Relaxed structures: R-3m RbErO2(10-14) on I41/amd TiO2(101)

3 cells of RbErO2(10-14) on 4 of TiO2(101), with [20-2-1] along [010]; the film is strained by −0.1% and −0.3% in the plane and +0.4% along its normal. The learned potential PET-MAD placed the film on the substrate, for up to three pairs of terminations. DFT then relaxed up to 6 Å on each side of the interface, with the rest of the substrate held and the rest of the film rigid, and the same atoms of each slab alone.

The strained slab of R-3m RbErO2(10-14) alone (24 Er, 48 O and 24 Rb atoms), relaxed in r2SCAN+rVV10:
96
Lattice="-7.5706 0 0 0 -10.2416 0 0 0 32" pbc="T T F"
Rb -0.485 -7.644 6.765
Rb -0.485 -4.23 6.771
Rb -0.485 -0.817 6.771
O -5.666 -9.351 7.022
O -5.666 -5.937 7.022
O -5.666 -2.523 7.022
Er -4.293 -7.644 7.296
Er -4.293 -4.23 7.296
Er -4.293 -0.816 7.296
O -2.757 -9.352 7.39
O -2.757 -5.938 7.39
O -2.757 -2.524 7.39
O -4.133 -7.644 9.428
O -4.133 -4.23 9.428
O -4.133 -0.816 9.428
Er -2.612 -9.351 9.651
Rb -6.499 -9.347 9.654
Rb -6.499 -5.934 9.654
Er -2.612 -5.937 9.651
Rb -6.499 -2.52 9.654
Er -2.613 -2.523 9.651
O -1.171 -7.643 9.917
O -1.171 -4.229 9.917
O -1.171 -0.816 9.917
O -2.614 -9.372 11.93
O -2.614 -5.958 11.93
O -2.614 -2.544 11.93
Rb -4.891 -7.626 12.197
Er -1.106 -7.628 12.196
Rb -4.891 -4.212 12.197
Er -1.106 -4.214 12.196
Rb -4.891 -0.798 12.197
Er -1.106 -0.8 12.196
O -7.171 -9.295 12.464
O -7.171 -5.881 12.464
O -7.171 -2.467 12.464
O -1.069 -7.665 14.47
O -1.069 -4.251 14.47
O -1.069 -0.837 14.47
Er -7.131 -9.335 14.735
Rb -3.345 -9.333 14.736
Er -7.131 -5.921 14.735
Rb -3.345 -5.919 14.736
Er -7.131 -2.507 14.735
Rb -3.345 -2.505 14.736
O -5.625 -7.588 15.004
O -5.625 -4.174 15.004
O -5.625 -0.76 15.004
O -7.094 -9.372 17.009
O -7.094 -5.958 17.009
O -7.094 -2.544 17.009
Er -5.585 -7.628 17.275
Rb -1.8 -7.626 17.276
Er -5.585 -4.214 17.275
Rb -1.8 -4.212 17.276
Er -5.585 -0.8 17.275
Rb -1.8 -0.798 17.276
O -4.08 -9.295 17.543
O -4.08 -5.881 17.543
O -4.08 -2.467 17.543
O -5.548 -7.665 19.549
O -5.548 -4.251 19.549
O -5.548 -0.837 19.549
Er -4.04 -9.335 19.815
Rb -0.254 -9.333 19.816
Er -4.04 -5.921 19.815
Rb -0.254 -5.919 19.816
Er -4.04 -2.507 19.815
Rb -0.254 -2.505 19.816
O -2.534 -7.588 20.083
O -2.534 -4.174 20.083
O -2.534 -0.76 20.083
O -3.992 -9.315 22.123
O -3.992 -5.901 22.123
O -3.992 -2.487 22.123
Rb -6.208 -7.611 22.427
Er -2.531 -7.609 22.42
Rb -6.208 -4.198 22.427
Er -2.531 -4.195 22.42
Rb -6.208 -0.784 22.427
Er -2.531 -0.781 22.42
O -0.99 -9.315 22.64
O -0.99 -5.901 22.64
O -0.99 -2.487 22.64
O -2.396 -7.609 24.709
O -2.396 -4.195 24.709
O -2.396 -0.781 24.709
Er -0.824 -9.314 24.821
Er -0.824 -5.901 24.821
Er -0.824 -2.487 24.821
O -6.997 -7.609 25.095
O -6.997 -4.195 25.095
O -6.997 -0.781 25.095
Rb -4.651 -9.315 25.404
Rb -4.651 -5.901 25.404
Rb -4.651 -2.487 25.404
